Relaxed structures: Cu3Al on amorphous Al2O3

The learned potential PET-MAD made the oxide and the electrode by melting and quenching. DFT then relaxed the atoms toward forces of 0.1 eV/Å.

A periodic stack of oxide and electrode (Al81Cu70O87), relaxed in r2SCAN:
238
Lattice="10.5 0 0 0 10.5 0 0 0 28.1104" pbc="T T T"
O 8.886 2.308 0.143
O 4.431 10.141 0.081
Al 1.632 2.949 0.23
O 0.897 6.512 0.16
O 6.507 6.609 0.342
O 8.954 8.247 0.345
Al 8.372 10.013 0.381
O 3.285 2.32 0.582
O 9.118 5.733 0.573
Al 4.703 1.186 0.748
O 0.265 3.819 1.049
O 0.884 1.192 1.138
Al 5.232 5.625 1.061
Al 7.612 7.571 1.292
O 2.181 8.85 1.304
O 3.603 6.178 1.396
O 7 9.177 1.494
Al 0.103 5.513 1.618
O 8.601 0.462 1.925
Al 9.228 2.148 1.889
O 5.762 1.124 2.193
O 7.91 3.241 2.522
O 5.928 4.927 2.491
O 1.268 6.109 2.839
Al 6.971 10.355 2.792
Al 0.967 0.868 2.852
O 7.57 6.873 2.934
Al 2.191 9.185 2.938
Al 2.965 6.334 3.015
Al 7.825 4.993 3.071
Al 6.51 2.36 3.215
O 9.575 5.299 3.246
O 10.416 2.185 3.338
O 2.64 0.388 3.396
O 0.48 9.705 3.415
O 2.966 7.905 3.864
O 3.511 5.022 4.059
O 6.202 9.212 4.117
O 7.328 1.078 4.152
Al 5.345 4.823 4.179
O 5.27 3.033 4.263
Al 0.288 5.979 4.338
Al 6.788 7.544 4.363
O 7.224 4.661 4.731
O 5.451 6.493 4.884
Al 0.245 2.858 4.989
Al 0.214 9.278 5.119
Al 2.681 0.655 5.199
O 0.959 4.559 5.233
O 0.573 7.51 5.212
O 1.634 1.965 5.425
O 4.4 0.806 5.667
Al 2.732 4.712 5.665
Al 2.58 8.008 5.658
Al 5.452 9.855 5.659
Al 7.981 1.152 5.791
O 9.17 2.612 5.774
O 7.778 7.627 5.818
O 1.869 9.648 5.752
O 9.343 10.116 5.85
Al 5.071 2.462 5.941
Al 7.901 3.842 6.163
O 4.331 8.581 6.183
O 3.032 6.383 6.325
O 6.772 2.481 6.458
O 3.915 3.689 6.481
Al 4.766 6.888 6.505
O 6.924 10.293 6.556
Al 8.207 9.101 6.764
O 8.432 5.072 7.255
Al 7.69 6.634 7.434
O 5.955 6.558 7.683
O 8.447 8.089 8.158
Cu 3.834 3.127 8.441
Cu 9.358 4.791 9.103
Cu 5.417 7.294 9.511
Cu 10.11 8.336 9.453
Cu 0.976 6.273 9.72
Cu 1.421 10.064 9.712
Cu 2.982 8.076 9.821
Cu 3.414 1.259 9.938
Cu 7.518 8.889 9.918
Cu 9.502 0.189 10.127
Cu 5.125 9.731 10.209
Cu 0.942 1.987 10.344
Al 5.469 2.812 10.283
Al 2.843 3.806 10.535
Al 7.173 0.761 10.67
Cu 8.968 2.519 10.854
Al 7.512 4.613 10.86
Cu 9.329 6.437 10.948
Al 0.22 4.306 11.04
Cu 5.028 5.231 11.063
Cu 2.647 6.127 11.431
Cu 6.956 6.954 11.446
Cu 1.042 8.162 11.363
Cu 3.078 9.898 11.574
Al 4.568 7.764 11.682
Cu 9.103 8.766 11.849
Al 0.554 0.11 11.982
Cu 5.028 0.989 12.024
Cu 2.619 1.806 12.216
Cu 6.698 9.339 12.203
Cu 7.056 2.638 12.513
Cu 8.682 0.633 12.704
Al 4.519 3.416 12.725
Cu 0.043 2.437 12.753
Cu 8.988 4.388 12.849
Cu 0.464 6.145 12.803
Cu 2.047 4.249 12.902
Cu 6.507 5.043 13.181
Cu 2.662 7.971 13.277
Cu 4.135 5.91 13.449
Cu 8.549 6.776 13.354
Cu 4.709 9.49 13.63
Al 0.168 8.434 13.725
Al 6.196 7.438 13.819
Al 2.419 10.423 13.895
Al 6.556 0.652 14.043
Cu 8.249 9.131 14.28
Cu 1.734 2.338 14.432
Cu 10.432 0.293 14.534
Al 8.713 2.47 14.52
Cu 4.159 1.576 14.583
Al 0.232 4.3 14.754
Cu 1.966 6.175 14.762
Cu 3.547 3.999 14.894
Al 6.069 3.215 14.985
Cu 8.049 4.809 15.121
Cu 10.015 6.691 15.325
Cu 4.273 7.6 15.36
Cu 5.544 5.515 15.618
Cu 7.464 6.999 15.846
Al 1.953 8.553 15.765
Cu 8.364 0.571 16.002
Cu 3.996 9.961 15.978
Cu 1.961 0.722 16.147
Al 6.457 9.272 16.057
Cu 10.453 2.09 16.256
Cu 5.792 1.11 16.52
Cu 3.355 5.586 16.649
Cu 8.945 8.639 16.633
Cu 2.168 3.209 16.683
Cu 0.876 5.348 16.887
Cu 9.312 4.042 16.984
Cu 7.36 2.762 17.095
Cu 4.866 3.479 17.132
Al 10.492 10.254 17.336
Cu 0.752 7.678 17.578
Cu 6.92 5.142 17.726
Al 9.121 6.327 17.661
Al 5.825 7.319 17.678
Cu 3.43 7.768 17.694
Al 3.701 1.349 17.878
Cu 2.315 9.783 18.028
Cu 5.099 9.706 18.125
Cu 7.634 10.328 18.158
Cu 1.301 1.573 18.4
Al 9.199 1.868 18.466
Cu 0.507 3.781 18.69
Cu 4.622 5.511 18.679
Al 2.154 5.935 18.822
Cu 6 1.656 18.92
Cu 3.011 3.632 18.858
Cu 9.487 8.562 18.969
Cu 8.573 4.187 19.288
Al 6.543 5.696 20.335
O 2.003 6.477 20.495
O 9.734 7.787 20.783
O 5.997 1.877 20.951
O 6.747 7.398 21.041
O 7.943 4.967 21.17
Al 3.566 5.705 21.162
O 5.189 4.785 21.297
Al 0.647 6.987 21.432
Al 8.293 8.121 21.698
Al 6.627 0.523 21.942
O 7.787 9.745 21.898
Al 5.503 3.168 22.087
O 4.032 7.239 22.115
O 0.137 5.412 22.237
Al 5.544 8.116 22.168
O 5.19 9.878 22.433
Al 8.946 5.14 22.557
O 2.775 5.174 22.724
O 1.289 7.788 22.864
O 4.327 2.076 23.184
O 6.977 1.699 23.26
O 8.893 7.144 23.321
Al 1.252 4.853 23.514
Al 2.841 6.917 23.508
O 6.326 7.363 23.591
O 9.033 3.863 23.696
O 5.861 4.026 23.701
Al 4.218 0.029 23.753
Al 8.244 2.44 24.233
Al 5.729 5.725 24.155
O 2.583 0.668 24.276
Al 2.966 2.412 24.336
O 1.419 3.258 24.284
Al 0.057 7.474 24.312
Al 5.633 2.323 24.642
O 3.369 8.787 24.563
O 1.327 6.221 24.675
O 4.158 6.309 24.741
O 0.291 9.276 24.787
O 9.612 1.467 24.936
Al 7.709 7.571 24.855
O 5.332 0.483 25.051
O 7.931 9.423 25.094
Al 1.949 9.76 25.096
O 6.941 5.981 25.476
Al 9.439 10.242 25.477
O 7.133 2.47 25.611
Al 0.201 2.82 25.552
O 4.093 2.892 25.609
Al 4.334 7.744 25.72
O 9.408 7.25 25.83
Al 6.44 10.007 26.024
O 5.865 8.377 26.123
O 10.056 4.163 26.364
O 1.149 2.015 26.835
O 1.978 9.907 26.86
Al 6.628 5.448 27.076
O 3.326 7.524 27.159
O 9.77 10.31 27.23
Al 4.112 3.368 27.342
O 7.239 0.354 27.352
Al 7.255 2.269 27.376
Al 9.836 7.006 27.533
O 7.504 4.1 27.577
O 2.517 4.362 27.57
O 4.976 4.94 27.55
Al 0.805 0.478 27.651
O 5.556 2.348 27.851
Al 9.249 4.047 27.866
Al 2.572 6.085 27.927
Al 3.105 9.109 28.015

A periodic stack of oxide and electrode (Al81Cu70O87), relaxed in r2SCAN:
238
Lattice="10.5 0 0 0 10.5 0 0 0 27.435" pbc="T T T"
O 2.368 1.973 0.21
O 7.196 2.785 0.288
O 6.884 7.84 0.621
Al 8.41 1.539 0.686
O 2.196 9.966 0.823
Al 2.172 8.194 0.888
O 5.184 3.941 1.129
O 4.149 8.229 1.097
O 0.343 3.443 1.185
Al 7.022 4.449 1.167
Al 0.246 10.155 1.23
Al 1.472 4.914 1.316
Al 2.528 1.009 1.649
O 2.244 6.617 1.714
O 0.487 8.466 1.825
O 9.149 0.614 2.016
O 10.435 5.589 2.131
O 6.701 5.821 2.365
Al 7.236 7.483 2.377
O 1.055 0.782 2.531
O 8.031 3.837 2.48
Al 9.774 3.987 2.471
Al 4.204 3.553 2.561
O 2.678 4.418 2.634
O 3.796 1.763 2.785
Al 4.462 8.377 2.823
Al 0.004 7.165 2.893
O 6.177 8.665 3.188
Al 2.636 6.057 3.343
O 8.779 7.533 3.257
Al 10.119 1.113 3.465
O 10.014 2.86 3.825
O 4.104 6.91 3.807
O 3.642 9.636 3.768
Al 7.026 4.769 3.925
O 5.155 4.085 3.969
O 1.229 6.701 4.197
Al 4.157 0.805 4.253
O 5.928 0.635 4.688
O 9 5.293 4.706
O 9.898 0.103 4.799
Al 6.388 9.405 4.847
O 6.766 6.341 4.936
Al 8.474 7.026 5.04
O 7.416 3.354 5.059
Al 9.178 3.626 5.213
O 2.565 3.662 5.336
Al 5.123 6.8 5.341
O 7.836 8.789 5.524
Al 4.227 4.016 5.558
Al 3.391 9.223 5.64
O 5.065 8.546 5.717
O 3.385 0.489 5.85
Al 6.55 2.003 5.771
O 9.96 7.698 5.898
Al 1.056 6.909 6.013
Al 9.449 9.443 5.965
O 4.918 2.539 6.283
O 4.438 5.571 6.313
O 2.293 8.125 6.324
O 10.196 2.977 6.5
Al 1.396 3.711 6.631
O 7.789 1.411 6.797
O 1.162 5.431 6.941
Al 3.728 1.522 7.34
Al 9.437 1.585 7.462
O 9.814 10.296 7.463
O 2.143 2.412 7.695
Cu 4.373 5.9 8.341
Cu 2.853 8.13 8.454
Cu 7.297 2.122 8.64
Cu 1.897 5.836 9.03
Al 1.359 1.736 9.229
Al 6.771 6.346 9.172
Cu 4.006 10.265 9.155
Al 9.946 10 9.265
Cu 5.855 4.1 9.38
Cu 6.381 10.473 9.408
Cu 4.943 1.895 9.477
Cu 3.157 3.739 9.566
Al 8.344 4.228 9.629
Cu 0.639 7.861 9.671
Cu 5.076 8.117 9.747
Cu 7.832 8.549 9.657
Cu 9.573 2.091 9.874
Cu 1.879 9.882 10.001
Cu 9.098 6.513 10.076
Cu 0.152 4.619 10.22
Al 4.6 5.812 10.708
Cu 2.83 7.499 10.823
Cu 7.102 2.494 10.908
Cu 8.248 0.248 11.051
Al 3.102 1.347 11.171
Cu 1.217 2.885 11.333
Cu 4.599 3.379 11.405
Cu 2.365 5.072 11.438
Cu 9.542 8.652 11.393
Cu 6.383 9.24 11.442
Cu 0.346 0.563 11.459
Cu 7.105 7.001 11.471
Al 0.425 6.586 11.733
Cu 5.55 0.945 11.775
Cu 3.814 9.654 11.801
Cu 9.169 3.554 11.936
Al 6.79 4.623 12.025
Cu 1.399 8.895 12.244
Cu 4.831 7.551 12.498
Cu 8.851 5.913 12.894
Al 7.664 1.647 13.119
Al 2.823 3.199 13.234
Cu 0.648 4.548 13.218
Cu 4.346 5.167 13.168
Cu 7.969 8.376 13.335
Cu 0.024 2.131 13.366
Al 2.478 6.826 13.43
Cu 5.51 3.001 13.523
Al 9.678 10.166 13.469
Cu 5.77 9.662 13.594
Al 1.839 0.42 13.655
Cu 4.128 1.028 13.786
Cu 6.548 6.391 13.764
Cu 3.53 8.966 14.188
Cu 8.062 3.942 14.255
Cu 0.17 6.547 14.59
Cu 1.042 8.752 14.643
Cu 4.429 6.743 15.04
Cu 7.576 10.416 14.988
Cu 2.451 4.911 15.107
Cu 9.05 1.857 15.208
Cu 1.585 2.497 15.245
Al 5.887 4.685 15.279
Cu 6.56 2.186 15.443
Cu 6.588 8.202 15.435
Al 8.287 6.314 15.49
Cu 9.253 8.643 15.452
Al 10.291 4.226 15.573
Cu 5.149 0.049 15.711
Cu 0.413 0.353 15.781
Al 4.058 2.672 15.82
Cu 2.274 7.284 16.164
Cu 2.63 9.86 16.173
Al 4.442 8.311 16.946
Cu 10.303 6.419 17.033
Cu 6.142 6.469 17.028
Al 8.86 0.116 17.133
Al 8.196 3.097 17.144
Cu 0.463 8.773 17.139
Cu 10.457 2.291 17.225
Al 3.906 5.353 17.188
Cu 1.956 3.852 17.347
Al 2.148 1.323 17.445
Cu 6.585 9.504 17.456
Cu 6.427 1.381 17.636
Cu 6.022 4 17.57
Cu 8.398 7.927 17.583
Cu 8.205 5.418 17.836
Cu 4.264 0.153 17.878
Cu 4.187 2.571 18.223
Cu 1.798 6.207 18.268
Cu 2.471 8.963 18.492
Al 10.367 4.384 18.612
Al 3.433 0.884 20.201
O 4.774 2.248 20.293
O 7.935 8.811 20.3
O 7.664 1.297 20.408
O 10.245 3.728 20.403
O 2.23 10.081 20.362
O 10.092 1.014 20.78
Al 9.029 2.432 20.823
O 4.803 4.845 20.832
O 2.414 2.314 20.921
Al 8.71 10.239 20.938
Al 6.028 1.307 21.081
O 4.835 10.446 21.135
Al 3.849 3.473 21.227
Al 0.861 10.421 21.34
Al 1.213 3.508 21.418
Al 7.502 7.589 21.407
O 5.667 7.617 21.502
O 7.424 5.754 21.736
O 2.377 4.766 21.806
Al 5.618 5.879 21.832
O 10.187 9.187 21.75
Al 4.785 9.011 22.122
O 8.532 3.032 22.473
O 8.249 0.011 22.658
O 6.247 1.924 22.697
Al 8.301 4.758 22.94
O 1.297 0.384 23.053
O 0.723 3.18 23.116
O 4.067 3.324 23.078
O 8.085 7.879 23.053
O 3.344 8.933 23.217
Al 3.353 4.92 23.271
Al 9.35 9.146 23.341
Al 7.864 1.521 23.53
O 4.903 5.824 23.52
O 5.719 9.321 23.622
O 9.726 5.383 23.792
Al 0.597 1.683 24.022
Al 1.847 9.476 23.97
Al 5.238 2.395 24.105
Al 0.641 4.5 24.305
O 0.362 8.619 24.347
Al 7.059 8.488 24.357
O 9.477 1.22 24.532
O 7.415 4.844 24.514
O 2.21 5.36 24.565
Al 4.291 9.789 24.636
O 4.185 1.082 24.657
O 6.751 1.53 25.008
O 8.425 9.36 25.032
Al 5.757 5.5 25.105
O 1.574 2.064 25.408
O 5.214 3.774 25.545
O 6.65 7.173 25.51
O 2.654 9.932 25.48
Al 8.912 5.097 25.574
O 10.308 4.018 25.82
Al 9.169 0.201 26.049
Al 0.176 8.095 26.045
Al 3.004 1.165 26.117
O 5.33 9.388 26.117
Al 2.688 5.965 26.231
O 9.421 6.836 26.169
Al 6.178 0.472 26.327
O 4.431 6.434 26.296
O 1.739 7.46 26.666
Al 7.825 7.024 26.848
Al 0.782 2.818 26.97
O 10.247 9.539 26.966
O 4.822 1.357 27.081
O 9.896 1.561 27.122
Al 5.494 2.966 27.114
O 2.07 4.647 27.145
O 7.717 5.284 27.137
Al 5.217 7.896 27.124
O 7.689 0.236 27.155

A periodic stack of oxide and electrode (Al81Cu70O87), relaxed in r2SCAN:
238
Lattice="10.5 0 0 0 10.5 0 0 0 27.8241" pbc="T T T"
O 8.556 8.506 0.092
O 6.304 0.183 0.306
O 0.821 0.895 0.296
O 8.467 2.049 0.49
O 5.974 7.543 0.501
Al 6.71 5.985 0.686
Al 6.872 9.011 0.693
Al 9.64 7.272 0.79
Al 9.995 1.601 1.186
Al 2.313 1.554 1.331
Al 3.623 6.175 1.296
O 5.174 5.143 1.38
Al 2.128 8.841 1.516
O 8.283 6.413 1.649
Al 7.304 1.034 1.738
O 0.63 7.742 1.786
O 6.181 2.296 2.15
O 3.321 2.875 2.069
Al 5.029 3.535 2.346
O 3.411 7.783 2.26
O 7.152 9.702 2.325
O 2.427 10.469 2.282
O 0.78 2.23 2.377
O 2.35 5.359 2.361
O 9.055 0.955 2.568
Al 1.175 6.499 3.065
Al 8.417 6.071 3.356
Al 2.618 3.769 3.473
O 10.17 5.679 3.541
Al 10.253 1.504 3.709
O 4.352 4.256 3.881
O 7.498 4.705 3.869
Al 2.407 0.395 4.016
Al 7.095 9.138 3.978
Al 3.753 7.991 4.084
O 8.197 7.649 4.214
O 5.603 8.182 4.3
O 1.826 7.516 4.368
O 0.687 0.201 4.536
O 2.76 2.061 4.507
O 9.887 2.815 4.766
O 1.622 4.583 4.818
O 3.46 9.694 4.751
Al 10.322 4.547 4.973
O 7.408 10.487 5.036
Al 4.529 5.012 5.435
O 3.999 6.711 5.411
O 5.494 2.198 5.595
Al 7.477 4.46 5.596
Al 3.839 2.239 5.944
O 8.977 5.547 5.875
Al 8.68 7.343 5.911
Al 5.639 7.388 5.942
Al 6.883 1.307 6.051
O 6.098 5.503 6.078
Al 1.362 7.593 6.08
O 10.165 8.265 6.098
Al 0.294 9.985 6.167
O 7.918 2.848 6.375
O 3.548 3.946 6.503
Al 9.665 2.439 6.581
Al 3.505 9.807 6.576
Al 1.894 4.531 6.673
O 7.222 7.915 6.739
O 1.849 9.179 6.714
O 0.298 3.79 6.818
O 10.054 0.801 6.966
O 4.905 8.794 6.974
O 3.317 0.977 7.055
O 1.601 6.229 7.155
O 6.727 0.482 7.66
Al 6.472 9.177 7.856
Cu 2.345 1.58 8.787
Cu 0.442 3.871 8.934
Al 1.384 6.194 9.075
Al 7.005 0.916 9.429
Cu 0.143 10.367 9.353
Cu 10.154 7.877 9.518
Al 8.693 3.106 9.737
Cu 6.696 6.918 9.728
Cu 2.808 4.163 9.764
Al 4.287 7.634 9.843
Cu 8.315 9.342 9.755
Cu 3.768 10.301 9.835
Cu 9.365 5.47 10.118
Cu 1.942 8.459 10.058
Cu 5.981 9.261 10.26
Al 5.212 3.22 10.371
Al 0.689 2.122 10.557
Cu 7.17 4.726 10.793
Cu 9.087 0.94 10.901
Cu 3.193 2.059 11.015
Cu 4.948 5.559 10.974
Cu 1.754 0.053 11.191
Cu 2.681 6.425 11.196
Al 8.405 7.521 11.33
Cu 0.944 4.473 11.377
Al 5.234 0.771 11.637
Cu 0.267 6.764 11.584
Cu 10.073 9.326 11.603
Cu 7.198 2.304 11.67
Cu 3.953 9.04 11.836
Cu 9.438 3.21 12.122
Cu 6.089 7.583 12.082
Cu 7.476 9.971 12.09
Al 3.229 4.309 12.367
Cu 1.72 8.441 12.628
Cu 1.575 2.482 12.846
Cu 8.125 5.655 12.825
Al 5.901 4.068 12.972
Cu 3.2 0.591 13.055
Al 4.085 7.007 13.277
Al 0.666 0.078 13.477
Al 8.657 1.105 13.481
Cu 1.793 6.107 13.534
Cu 5.577 9.676 13.594
Al 10.254 4.825 13.69
Al 10.039 7.704 13.653
Cu 6.307 1.537 13.887
Cu 7.572 8.189 13.925
Cu 3.981 2.595 13.975
Cu 7.982 3.602 14.224
Cu 6.192 6.158 14.228
Cu 3.288 9.18 14.312
Cu 10.346 2.44 14.525
Cu 1.735 3.962 14.889
Cu 4.101 4.92 14.866
Cu 2.017 1.085 15.218
Al 8.424 6.185 15.333
Cu 1.094 8.785 15.263
Cu 4.569 0.553 15.47
Cu 2.973 7.106 15.477
Cu 5.274 8.148 15.485
Al 7.223 10.204 15.562
Cu 9.842 0.399 15.677
Al 5.779 3.048 15.723
Cu 0.499 6.301 15.667
Cu 9.2 8.598 15.726
Cu 8.192 2.139 16.133
Cu 9.704 4.205 16.099
Cu 3.3 2.85 16.347
Al 5.864 5.65 16.612
Cu 3.182 9.353 16.672
Cu 0.685 2.386 16.885
Al 2.525 5.221 16.866
Cu 7.151 7.696 17
Al 0.635 9.825 17.444
Cu 1.677 7.524 17.548
Cu 2.567 0.989 17.644
Cu 8.21 5.433 17.643
Al 5.506 9.626 17.56
Cu 4.956 1.651 17.687
Cu 4.341 7.327 17.669
Al 9.706 7.331 17.708
Cu 6.807 3.453 17.881
Cu 8.481 9.516 17.855
Cu 4.482 4.178 18.021
Cu 7.203 0.985 18.133
Cu 0.361 5.211 18.095
Cu 9.614 1.061 18.189
Cu 9.204 3.335 18.296
Cu 2.119 3.434 18.486
Cu 2.649 9.376 18.934
Cu 6.128 5.781 19.03
Cu 2.888 5.897 19.123
Al 8.661 9.933 20.407
O 10.335 9.037 20.614
Al 8.304 2.083 20.751
O 2.48 9.692 20.838
O 9.662 0.853 20.947
O 6.741 6.035 20.899
O 7.249 0.544 20.977
O 6.989 3.391 21.046
O 3.116 6.556 20.977
O 4.746 1.401 21.16
O 1.461 1.792 21.221
O 5.191 8.8 21.185
Al 0.794 10.449 21.253
O 9.535 6.038 21.36
Al 3.406 8.285 21.407
O 9.322 3.421 21.457
O 3.674 3.631 21.484
Al 8.094 4.898 21.486
O 8.055 8.499 21.462
Al 5.401 3.041 21.603
Al 6.522 7.625 21.584
Al 9.711 7.749 21.58
Al 3.124 1.878 21.655
Al 5.719 10.491 21.651
Al 0.411 3.011 22.047
Al 2.837 5.148 22.023
O 1.147 4.654 22.358
O 0.912 10.074 23.017
Al 10.22 5.7 23.115
O 0.169 7.472 23.1
O 3.145 8.057 23.143
O 8.232 5.342 23.294
O 6.099 7.409 23.316
O 5.529 0.034 23.409
O 3.091 1.358 23.35
O 5.499 2.953 23.385
O 3.755 5.419 23.538
O 0.438 2.399 23.717
Al 1.487 8.481 23.918
Al 4.434 7.033 24.048
Al 1.543 0.834 24.093
Al 4.662 1.521 24.226
Al 7.177 6.332 24.32
Al 4.813 4.245 24.436
O 10.489 5.149 24.837
O 5.748 5.584 25.014
Al 5.633 9.591 24.97
O 2.11 9.731 25.177
O 3.916 2.993 25.259
Al 0.273 3.344 25.252
O 1.834 7.201 25.329
O 4.495 8.215 25.423
O 8.402 6.899 25.496
O 7.191 9.311 25.552
O 4.852 0.515 25.704
O 1.379 1.572 25.765
O 10.149 9.53 26.031
O 9.226 3.511 26.133
Al 8.661 8.662 26.099
Al 9.147 5.397 26.22
Al 2.923 8.24 26.295
Al 2.689 2.63 26.408
O 1.622 4.054 26.422
Al 1.465 5.884 26.489
Al 1.072 10.338 26.626
O 6.207 2.671 26.785
Al 5.266 1.304 27.23
Al 7.782 3.19 27.151
O 10.354 6.191 27.349
O 7.679 4.992 27.377
O 2.873 6.535 27.528
O 2.218 9.198 27.631
O 3.458 1.677 27.691

A periodic stack of oxide and electrode (Al81Cu70O87), relaxed in r2SCAN:
238
Lattice="10.5 0 0 0 10.5 0 0 0 27.1025" pbc="T T T"
O 8.346 0.465 0.049
Al 5.227 5.264 0.501
Al 7.951 6.969 0.493
O 8.501 2.792 0.644
O 5.782 3.55 0.68
O 6.219 6.621 0.827
O 3.51 5.46 0.942
O 4.064 8.612 0.97
O 4.897 0.894 1.167
Al 2.429 7.745 1.162
O 0.962 6.468 1.306
Al 1.088 2.243 1.415
O 7.182 8.862 1.414
Al 3.271 10.326 1.356
Al 8.785 1.094 1.704
Al 7.242 3.317 1.762
Al 5.55 8.122 1.927
O 1.77 9.292 1.87
O 1.857 3.683 1.951
O 8.814 7.097 2.039
O 2.429 1.267 2.089
O 9.515 10.067 2.33
O 10.163 2.046 2.447
Al 2.409 5.303 2.496
O 7.232 1.639 2.561
Al 10.35 6.549 2.739
O 7.114 4.625 2.848
O 2.964 7.035 2.819
Al 8.524 8.718 2.794
Al 5.632 0.878 2.877
O 5.293 9.645 3.006
Al 2.951 2.707 3.175
Al 0.771 9.513 3.393
O 5.863 7.271 3.547
O 3.589 4.396 3.551
O 4.493 1.94 3.741
O 0.868 5.489 3.708
O 10.259 8.051 3.744
Al 0.008 1.896 4.126
Al 6.899 5.835 4.094
O 1.669 2.404 4.416
Al 3.309 7.638 4.426
O 7.837 8.866 4.446
Al 6.024 9.066 4.547
O 0.1 0.206 4.604
O 2.166 9.035 4.583
O 8.397 6.287 4.87
O 6.175 0.485 4.963
O 9.092 2.427 5.114
Al 4.132 4.797 5.185
Al 9.317 7.699 5.318
O 2.961 6.15 5.436
O 4.481 8.661 5.448
Al 4.776 1.839 5.539
O 5.867 5.143 5.485
Al 1.217 5.557 5.456
Al 7.522 1.522 5.59
O 3.699 3.313 6.036
Al 3.064 9.672 6.002
O 3.329 0.896 6.151
Al 2.098 2.432 6.17
O 6.302 2.638 6.187
O 0.264 6.782 6.217
Al 10.049 0.173 6.304
O 0.917 4.021 6.289
O 9.891 8.96 6.535
Al 9.912 3.136 6.634
O 8.372 0.587 6.809
O 0.489 1.631 6.817
Al 6.637 4.252 6.961
O 8.473 3.845 7.382
O 2.152 9.022 7.391
Al 0.581 7.995 7.497
Al 7.72 10.433 8.394
Cu 5.939 8.607 8.986
Al 8.488 3.775 9.241
Cu 3.875 4.689 9.225
Cu 6.323 5.435 9.24
Al 2.54 9.118 9.19
Cu 5.612 0.529 9.254
Cu 8.253 8.171 9.322
Al 1.901 3.341 9.536
Al 1.793 6.116 9.609
Al 5.739 3.027 9.777
Cu 9.589 10.09 9.822
Cu 3.27 1.077 9.881
Cu 4.24 7.019 9.922
Cu 0.274 8.038 9.875
Cu 10.229 2.036 9.994
Cu 7.802 1.618 10.289
Cu 8.605 6.023 10.319
Cu 10.469 4.369 10.669
Cu 1.266 0.071 10.816
Cu 4.412 9.378 10.75
Al 6.514 7.347 11.122
Cu 3.73 3.011 11.215
Cu 7.173 9.857 11.201
Cu 5.053 5.117 11.345
Cu 2.442 7.92 11.294
Cu 7.355 4.009 11.449
Cu 5.417 1.153 11.504
Cu 0.355 6.479 11.678
Cu 8.885 8.132 11.695
Cu 2.618 5.136 11.772
Al 1.244 2.46 11.917
Al 9.427 0.522 11.981
Al 3.263 0.631 12.356
Cu 0.548 8.851 12.368
Cu 4.391 7.23 12.536
Cu 9.417 2.983 12.552
Al 8.825 5.5 12.731
Cu 7.311 1.571 12.796
Cu 5.462 9.453 12.966
Al 5.471 3.366 13.054
Cu 6.444 5.779 13.206
Cu 0.714 4.629 13.277
Cu 1.013 0.421 13.407
Al 1.952 6.836 13.543
Cu 2.956 3.016 13.569
Cu 3.085 9.083 13.623
Cu 7.439 8.024 13.675
Cu 9.904 7.24 13.881
Cu 4.003 5.243 13.96
Cu 9.32 9.699 14.009
Cu 5.072 1.211 14.107
Cu 7.693 3.681 14.132
Cu 8.892 1.605 14.634
Cu 0.735 2.55 14.588
Al 7.036 10.303 14.724
Al 5.328 7.258 14.91
Cu 1.023 8.787 14.928
Cu 2.813 0.826 14.974
Al 9.735 4.36 15.299
Cu 8.018 6.216 15.32
Cu 6.035 4.696 15.409
Al 2.061 4.591 15.47
Cu 4.699 9.658 15.475
Al 4.236 3.065 15.659
Cu 2.93 7.564 15.682
Al 0.26 0.384 15.792
Cu 0.531 6.465 15.857
Cu 9.187 8.318 15.944
Cu 6.622 2.076 15.992
Cu 6.888 8.371 16.446
Cu 4.139 5.641 16.463
Cu 8.457 0.221 16.682
Cu 1.812 2.092 16.829
Cu 9.729 2.383 16.87
Al 2.56 9.775 16.906
Cu 7.962 4.162 16.963
Cu 4.222 1.236 17.13
Cu 0.613 4.303 17.371
Al 6.503 6.13 17.442
Cu 4.559 8.078 17.399
Cu 0.517 8.38 17.452
Al 6.202 10.39 17.554
Cu 5.581 3.744 17.672
Al 9.386 6.207 17.686
Cu 2.122 6.329 17.702
Cu 3.069 3.934 17.807
Cu 0.064 0.226 18.108
Cu 7.594 1.989 18.239
Cu 8.565 8.885 18.249
Cu 4.394 5.96 18.778
Cu 4.202 10.03 18.918
Cu 6.131 8.026 19.18
O 9.63 6.151 19.549
Al 10.292 7.857 19.871
O 0.396 0.715 19.972
O 8.102 1.893 20.282
O 3.222 0.434 20.454
O 1.38 8.43 20.582
Al 9.786 1.778 20.746
Al 1.585 10.214 20.708
Al 9.459 4.943 20.825
O 9.096 8.657 20.847
O 0.002 3.464 20.898
O 5.335 3.021 20.993
Al 3.906 1.913 21.115
O 6.268 8.091 21.154
Al 7.059 2.842 21.285
O 7.832 4.403 21.32
O 2.984 3.405 21.414
O 1.201 5.915 21.432
O 3.76 6.113 21.621
Al 1.462 4.178 21.661
Al 2.357 7.312 21.683
Al 4.509 4.475 21.866
Al 7.77 8.572 21.925
O 3.711 8.54 21.994
Al 5.068 7.297 22.205
O 9.65 1.072 22.387
O 5.92 5.581 22.424
O 9.461 5.687 22.444
O 1.64 10.492 22.492
O 4.299 1.124 22.727
Al 7.703 5.645 22.746
Al 3.379 10.083 22.754
O 6.938 2.094 23.002
O 7.819 7.376 23.234
Al 0.471 6.095 23.263
O 7.399 9.765 23.273
Al 8.162 0.848 23.381
O 1.188 4.399 23.403
O 1.631 7.473 23.43
O 4.723 3.849 23.617
Al 0.354 0.618 23.68
Al 5.284 2.184 23.776
O 5.394 7.285 24.096
Al 5.53 5.415 24.329
O 3.46 9.502 24.443
O 1.352 1.91 24.545
O 7.35 5.091 24.52
Al 6.894 8.289 24.519
O 9.207 0.972 24.769
Al 0.817 3.57 24.878
O 10.242 6.184 24.897
Al 1.94 8.513 24.858
O 0.887 9.946 25.004
O 9.603 3.483 25.332
O 5.15 1.479 25.419
Al 8.889 5.101 25.386
O 6.041 9.514 25.741
Al 4.476 10.264 25.662
Al 1.589 0.814 25.944
O 4.67 5.167 25.887
O 1.435 4.723 26.126
O 7.934 8.034 26.093
Al 9.185 1.926 26.299
O 1.809 7.593 26.392
Al 3.087 4.53 26.58
Al 0.506 6.248 26.589
O 3.022 0.118 26.676
O 3.221 2.828 26.714
Al 7.402 9.556 26.885
O 0.43 1.626 27.003
O 9.115 5.756 27.003
Al 4.787 2.206 27.074
